Relaxed structures: Im-3m W(110) on Pna21 MgGeN2(010)

12 cells of W(110) on 3 of MgGeN2(010), with [1-1-1] along [100]; the film is strained by +0.4% and +0.1% in the plane and −0.1% along its normal. The learned potential PET-MAD placed the film on the substrate, for up to three pairs of terminations. DFT then relaxed up to 6 Å on each side of the interface, with the rest of the substrate held and the rest of the film rigid, and the same atoms of each slab alone.

The interface (Ge36Mg36N72W72), relaxed in r2SCAN+rVV10:
216
Lattice="0 5.4905 0 -15.4853 0 0 0 0 44.8" pbc="T T F"
N -14.822 3.072 6.636
N -9.66 3.072 6.636
N -4.499 3.072 6.636
Mg -10.384 4.936 6.786
Mg -5.223 4.936 6.786
Mg -0.061 4.936 6.786
N -12.392 4.948 6.92
N -7.23 4.948 6.92
N -2.068 4.948 6.92
Ge -13.157 3.316 7.054
Ge -7.996 3.316 7.054
Ge -2.834 3.316 7.054
N -12.4 2.194 8.291
N -7.238 2.194 8.291
N -2.076 2.194 8.291
Ge -12.953 0.418 8.405
Ge -7.791 0.418 8.405
Ge -2.629 0.418 8.405
Mg -10.339 2.266 8.385
Mg -5.177 2.266 8.385
Mg -0.015 2.266 8.385
N -14.804 0.328 8.524
N -9.643 0.328 8.524
N -4.481 0.328 8.524
N -12.224 5.176 9.945
N -7.062 5.176 9.945
N -1.9 5.176 9.945
Mg -12.904 3.223 10.086
Mg -7.742 3.223 10.086
Mg -2.58 3.223 10.086
Ge -10.366 5.089 10.07
Ge -5.204 5.089 10.07
Ge -0.042 5.089 10.07
N -15.007 3.295 10.181
N -9.845 3.295 10.181
N -4.683 3.295 10.181
N -14.997 0.55 11.59
N -9.835 0.55 11.59
N -4.673 0.55 11.59
Mg -12.905 0.467 11.723
Mg -7.743 0.467 11.723
Mg -2.581 0.467 11.723
Ge -10.364 2.34 11.705
Ge -5.202 2.34 11.705
Ge -0.04 2.34 11.705
N -12.223 2.415 11.828
N -7.061 2.415 11.828
N -1.899 2.415 11.828
N -14.804 3.075 13.242
N -9.642 3.075 13.242
N -4.48 3.075 13.242
Mg -10.324 5.024 13.347
Mg -5.162 5.024 13.347
Mg 0 5.024 13.347
Ge -12.945 3.15 13.365
Ge -7.783 3.15 13.365
Ge -2.621 3.15 13.365
N -12.416 4.941 13.48
N -7.254 4.941 13.48
N -2.093 4.941 13.48
N -12.416 2.195 14.886
N -7.254 2.195 14.886
N -2.093 2.195 14.886
Ge -12.945 0.405 15.002
Ge -7.783 0.405 15.002
Ge -2.621 0.405 15.002
Mg -10.324 2.278 15.019
Mg -5.162 2.278 15.019
Mg 0 2.278 15.019
N -14.804 0.33 15.124
N -9.642 0.33 15.124
N -4.48 0.33 15.124
N -12.223 5.161 16.539
N -7.061 5.161 16.539
N -1.899 5.161 16.539
Mg -12.905 3.212 16.644
Mg -7.743 3.212 16.644
Mg -2.581 3.212 16.644
Ge -10.364 5.086 16.661
Ge -5.202 5.086 16.661
Ge -0.04 5.086 16.661
N -14.997 3.295 16.777
N -9.835 3.295 16.777
N -4.673 3.295 16.777
N -14.997 0.55 18.183
N -9.835 0.55 18.183
N -4.673 0.55 18.183
Mg -12.905 0.467 18.316
Mg -7.743 0.467 18.316
Mg -2.581 0.467 18.316
Ge -10.364 2.34 18.298
Ge -5.202 2.34 18.298
Ge -0.04 2.34 18.298
N -12.223 2.415 18.421
N -7.061 2.415 18.421
N -1.899 2.415 18.421
N -14.804 3.075 19.835
N -9.642 3.075 19.835
N -4.48 3.075 19.835
Mg -10.324 5.024 19.94
Mg -5.162 5.024 19.94
Mg 0 5.024 19.94
Ge -12.945 3.15 19.958
Ge -7.783 3.15 19.958
Ge -2.621 3.15 19.958
N -12.426 4.94 20.07
N -7.255 4.932 20.051
N -2.089 4.944 20.066
N -12.402 2.192 21.471
N -7.271 2.171 21.484
N -2.099 2.221 21.486
Ge -12.941 0.41 21.585
Ge -7.788 0.377 21.57
Ge -2.619 0.427 21.57
Mg -5.185 2.224 21.594
Mg -10.308 2.266 21.614
Mg -0.004 2.348 21.638
N -9.64 0.314 21.729
N -4.469 0.288 21.724
N -14.802 0.404 21.725
N -12.197 5.115 23.096
N -7.04 5.073 23.056
N -1.896 5.213 23.107
Mg -12.881 3.185 23.242
Mg -2.629 3.285 23.23
Ge -5.194 4.979 23.239
Mg -7.703 3.13 23.339
N -4.723 3.182 23.343
N -9.807 3.28 23.349
Ge -10.346 5.055 23.268
Ge -0.052 5.225 23.286
N -14.955 3.465 23.362
Mg -7.729 0.37 24.747
Mg -2.656 0.63 24.749
Mg -13.007 0.395 24.775
N -4.676 0.383 24.778
N -9.772 0.534 24.756
N -15.006 0.795 24.762
Ge -10.26 2.368 24.921
Ge -15.483 2.614 24.926
N -12.197 2.279 24.951
Ge -5.189 2.292 24.954
N -1.897 2.56 24.979
N -7.084 2.34 25.239
W -9.681 0.317 26.948
W -12.233 2.199 26.865
W -1.933 3.057 26.882
W -4.523 5.024 26.921
W -14.791 1.077 27.065
W -7.041 4.041 27.098
W -7.085 1.315 27.166
W -14.769 3.891 27.198
W -1.865 0.237 27.325
W -4.436 2.345 27.318
W -9.643 3.158 27.254
W -12.186 4.883 27.297
W -13.474 0.342 29.339
W -5.735 0.356 29.328
W -8.333 2.163 29.343
W -8.313 4.941 29.337
W -10.899 1.249 29.361
W -3.143 1.253 29.367
W -0.575 2.145 29.355
W -13.509 3.04 29.351
W -5.761 3.137 29.358
W -10.919 3.99 29.366
W -3.166 4.002 29.404
W -0.594 4.863 29.352
W -9.622 0.335 31.567
W -1.871 0.337 31.595
W -14.783 1.237 31.579
W -7.032 1.262 31.576
W -12.2 2.16 31.581
W -4.461 2.17 31.595
W -9.618 3.085 31.589
W -1.872 3.078 31.576
W -14.773 3.988 31.58
W -7.048 4.006 31.578
W -12.204 4.904 31.591
W -4.457 4.92 31.575
W -13.489 0.335 33.813
W -5.746 0.335 33.813
W -10.908 1.25 33.813
W -3.165 1.25 33.813
W -8.327 2.165 33.813
W -0.584 2.165 33.813
W -13.489 3.08 33.813
W -5.746 3.08 33.813
W -10.908 3.995 33.813
W -3.165 3.995 33.813
W -8.327 4.91 33.813
W -0.584 4.91 33.813
W -9.621 0.336 36.037
W -1.878 0.336 36.037
W -14.783 1.251 36.037
W -7.04 1.251 36.037
W -12.202 2.166 36.037
W -4.459 2.166 36.037
W -9.621 3.081 36.037
W -1.878 3.081 36.037
W -14.783 3.996 36.037
W -7.04 3.996 36.037
W -12.202 4.911 36.037
W -4.459 4.911 36.037
W -13.495 0.336 38.185
W -5.753 0.336 38.185
W -10.914 1.251 38.185
W -3.172 1.251 38.185
W -8.333 2.166 38.185
W -0.591 2.166 38.185
W -13.495 3.081 38.185
W -5.753 3.081 38.185
W -10.914 3.996 38.185
W -3.172 3.996 38.185
W -8.333 4.911 38.185
W -0.591 4.911 38.185

The strained slab of Im-3m W(110) alone (W72), relaxed in r2SCAN+rVV10:
72
Lattice="0 5.4905 0 -15.4853 0 0 0 0 24" pbc="T T F"
W -9.634 0.333 6.495
W -1.891 0.333 6.496
W -14.795 1.248 6.495
W -7.053 1.248 6.495
W -12.214 2.163 6.495
W -4.472 2.163 6.495
W -9.634 3.078 6.495
W -1.891 3.078 6.496
W -14.795 3.993 6.495
W -7.053 3.993 6.495
W -12.215 4.908 6.495
W -4.472 4.908 6.495
W -13.506 0.333 8.647
W -5.763 0.333 8.647
W -10.925 1.248 8.647
W -3.182 1.248 8.647
W -8.344 2.163 8.647
W -0.602 2.163 8.647
W -13.506 3.079 8.647
W -5.763 3.079 8.647
W -10.925 3.994 8.647
W -3.182 3.994 8.647
W -8.344 4.909 8.647
W -0.602 4.909 8.647
W -9.635 0.334 10.889
W -1.893 0.334 10.889
W -14.797 1.249 10.889
W -7.054 1.249 10.889
W -12.216 2.164 10.889
W -4.474 2.164 10.888
W -9.635 3.079 10.888
W -1.893 3.079 10.889
W -14.797 3.994 10.889
W -7.054 3.994 10.888
W -12.216 4.909 10.889
W -4.474 4.909 10.889
W -13.507 0.334 13.119
W -5.765 0.334 13.119
W -10.926 1.249 13.119
W -3.184 1.249 13.119
W -8.346 2.164 13.119
W -0.603 2.164 13.119
W -13.507 3.079 13.119
W -5.765 3.079 13.119
W -10.926 3.994 13.119
W -3.184 3.994 13.119
W -8.346 4.91 13.119
W -0.603 4.91 13.119
W -9.64 0.335 15.344
W -1.897 0.335 15.344
W -14.802 1.25 15.344
W -7.059 1.25 15.344
W -12.221 2.165 15.344
W -4.478 2.165 15.344
W -9.64 3.08 15.344
W -1.897 3.08 15.344
W -14.802 3.995 15.344
W -7.059 3.995 15.344
W -12.221 4.91 15.344
W -4.478 4.91 15.344
W -13.514 0.335 17.492
W -5.771 0.335 17.492
W -10.933 1.25 17.492
W -3.19 1.25 17.492
W -8.352 2.165 17.492
W -0.61 2.165 17.492
W -13.514 3.08 17.492
W -5.771 3.08 17.492
W -10.933 3.995 17.492
W -3.19 3.995 17.492
W -8.352 4.91 17.492
W -0.61 4.91 17.492

The interface (Ge36Mg36N72W72), relaxed in r2SCAN+rVV10:
216
Lattice="0 5.4905 0 -15.4853 0 0 0 0 44.8" pbc="T T F"
N -12.403 2.248 6.639
N -7.241 2.248 6.639
N -2.08 2.248 6.639
Mg -10.402 2.253 6.798
Mg -5.24 2.253 6.798
Mg -0.079 2.253 6.798
N -14.778 0.36 6.915
N -9.616 0.36 6.915
N -4.454 0.36 6.915
Ge -13.025 0.684 7.075
Ge -7.863 0.684 7.075
Ge -2.702 0.684 7.075
N -12.2 5.142 8.319
N -7.038 5.142 8.319
N -1.877 5.142 8.319
Mg -12.915 3.246 8.367
Mg -7.753 3.246 8.367
Mg -2.591 3.246 8.367
Ge -10.344 5.087 8.425
Ge -5.182 5.087 8.425
Ge -0.021 5.087 8.425
N -15.01 3.3 8.533
N -9.848 3.3 8.533
N -4.686 3.3 8.533
N -14.998 0.559 9.951
N -9.836 0.559 9.951
N -4.675 0.559 9.951
Mg -12.899 0.473 10.12
Mg -7.737 0.473 10.12
Mg -2.575 0.473 10.12
Ge -10.37 2.349 10.062
Ge -5.209 2.349 10.062
Ge -0.047 2.349 10.062
N -12.226 2.425 10.182
N -7.064 2.425 10.182
N -1.902 2.425 10.182
N -14.804 3.075 11.599
N -9.642 3.075 11.599
N -4.48 3.075 11.599
Ge -12.945 3.15 11.722
Ge -7.783 3.15 11.722
Ge -2.621 3.15 11.722
Mg -10.324 5.024 11.704
Mg -5.162 5.024 11.704
Mg 0 5.024 11.704
N -12.416 4.941 11.838
N -7.254 4.941 11.838
N -2.093 4.941 11.838
N -12.416 2.195 13.243
N -7.254 2.195 13.243
N -2.093 2.195 13.243
Ge -12.945 0.405 13.359
Ge -7.783 0.405 13.359
Ge -2.621 0.405 13.359
Mg -10.324 2.278 13.376
Mg -5.162 2.278 13.376
Mg 0 2.278 13.376
N -14.804 0.33 13.482
N -9.642 0.33 13.482
N -4.48 0.33 13.482
N -12.223 5.161 14.896
N -7.061 5.161 14.896
N -1.899 5.161 14.896
Mg -12.905 3.212 15.001
Mg -7.743 3.212 15.001
Mg -2.581 3.212 15.001
Ge -10.364 5.086 15.019
Ge -5.202 5.086 15.019
Ge -0.04 5.086 15.019
N -14.997 3.295 15.134
N -9.835 3.295 15.134
N -4.673 3.295 15.134
N -14.997 0.55 16.54
N -9.835 0.55 16.54
N -4.673 0.55 16.54
Mg -12.905 0.467 16.673
Mg -7.743 0.467 16.673
Mg -2.581 0.467 16.673
Ge -10.364 2.34 16.655
Ge -5.202 2.34 16.655
Ge -0.04 2.34 16.655
N -12.223 2.415 16.778
N -7.061 2.415 16.778
N -1.899 2.415 16.778
N -14.804 3.075 18.192
N -9.642 3.075 18.192
N -4.48 3.075 18.192
Ge -12.945 3.15 18.315
Ge -7.783 3.15 18.315
Ge -2.621 3.15 18.315
Mg -10.324 5.024 18.298
Mg -5.162 5.024 18.298
Mg 0 5.024 18.298
N -12.416 4.941 18.431
N -7.254 4.941 18.431
N -2.093 4.941 18.431
N -12.416 2.195 19.837
N -7.254 2.195 19.837
N -2.093 2.195 19.837
Ge -12.945 0.405 19.952
Ge -7.783 0.405 19.952
Ge -2.621 0.405 19.952
Mg -10.324 2.278 19.97
Mg -5.162 2.278 19.97
Mg 0 2.278 19.97
N -14.798 0.321 20.064
N -9.643 0.335 20.076
N -4.478 0.33 20.066
N -1.887 5.105 21.454
N -12.228 5.174 21.508
N -7.06 5.177 21.483
Mg -12.896 3.211 21.588
Mg -7.742 3.237 21.597
Mg -2.603 3.173 21.593
Ge -0.035 5.043 21.576
Ge -10.372 5.123 21.616
Ge -5.205 5.089 21.594
N -14.981 3.264 21.733
N -9.838 3.339 21.784
N -4.682 3.304 21.752
N -14.962 0.504 23.079
N -9.844 0.623 23.123
N -4.635 0.575 23.081
Mg -2.573 0.35 23.244
Mg -7.764 0.527 23.232
Ge -0.058 2.265 23.215
Mg -12.906 0.456 23.33
Ge -5.217 2.341 23.282
N -1.895 2.273 23.286
Ge -10.354 2.414 23.334
N -12.215 2.426 23.364
N -7.064 2.444 23.352
N -14.814 3.009 24.746
Mg -5.08 5.006 24.735
Mg -0.001 4.957 24.739
N -4.446 3.049 24.824
Mg -10.403 5.163 24.823
Ge -2.576 2.815 24.938
Ge -12.975 3.094 24.89
N -9.616 3.142 24.936
N -2.069 4.72 24.926
N -7.186 5.046 24.897
Ge -7.709 3.123 24.974
N -12.475 5.008 25.24
W -1.971 4.639 26.832
W -7.127 5.349 26.756
W -12.264 0.794 26.994
W -14.923 2.702 26.974
W -9.714 1.696 27.103
W -4.57 3.532 27.128
W -1.954 1.822 27.206
W -12.281 3.579 27.192
W -4.554 0.824 27.288
W -7.096 2.566 27.317
W -9.635 4.41 27.253
W -14.873 5.481 27.347
W -13.53 1.768 29.339
W -10.974 2.628 29.341
W -3.213 2.713 29.349
W -10.98 5.405 29.33
W -8.406 0.814 29.369
W -0.656 0.834 29.373
W -5.814 1.695 29.405
W -8.377 3.591 29.369
W -0.65 3.573 29.365
W -13.547 4.486 29.354
W -5.812 4.467 29.38
W -3.236 5.41 29.359
W -12.263 0.828 31.577
W -4.51 0.834 31.591
W -9.68 1.741 31.575
W -1.94 1.751 31.601
W -7.1 2.648 31.613
W -14.843 2.663 31.572
W -12.261 3.573 31.584
W -4.52 3.574 31.587
W -9.688 4.482 31.591
W -1.937 4.496 31.588
W -14.841 5.413 31.59
W -7.104 5.394 31.594
W -8.39 0.828 33.82
W -0.647 0.828 33.82
W -13.552 1.743 33.82
W -5.809 1.743 33.82
W -10.971 2.658 33.82
W -3.228 2.658 33.82
W -8.39 3.573 33.82
W -0.647 3.573 33.82
W -13.552 4.488 33.82
W -5.809 4.488 33.82
W -10.971 5.403 33.82
W -3.228 5.403 33.82
W -12.265 0.829 36.044
W -4.522 0.829 36.044
W -9.684 1.744 36.044
W -1.941 1.744 36.044
W -14.846 2.659 36.044
W -7.103 2.659 36.044
W -12.265 3.574 36.044
W -4.522 3.574 36.044
W -9.684 4.489 36.044
W -1.941 4.489 36.044
W -14.846 5.404 36.044
W -7.103 5.404 36.044
W -8.396 0.829 38.192
W -0.654 0.829 38.192
W -13.558 1.744 38.192
W -5.816 1.744 38.192
W -10.977 2.659 38.192
W -3.235 2.659 38.192
W -8.396 3.574 38.192
W -0.654 3.574 38.192
W -13.558 4.489 38.192
W -5.816 4.489 38.192
W -10.977 5.404 38.192
W -3.235 5.404 38.192
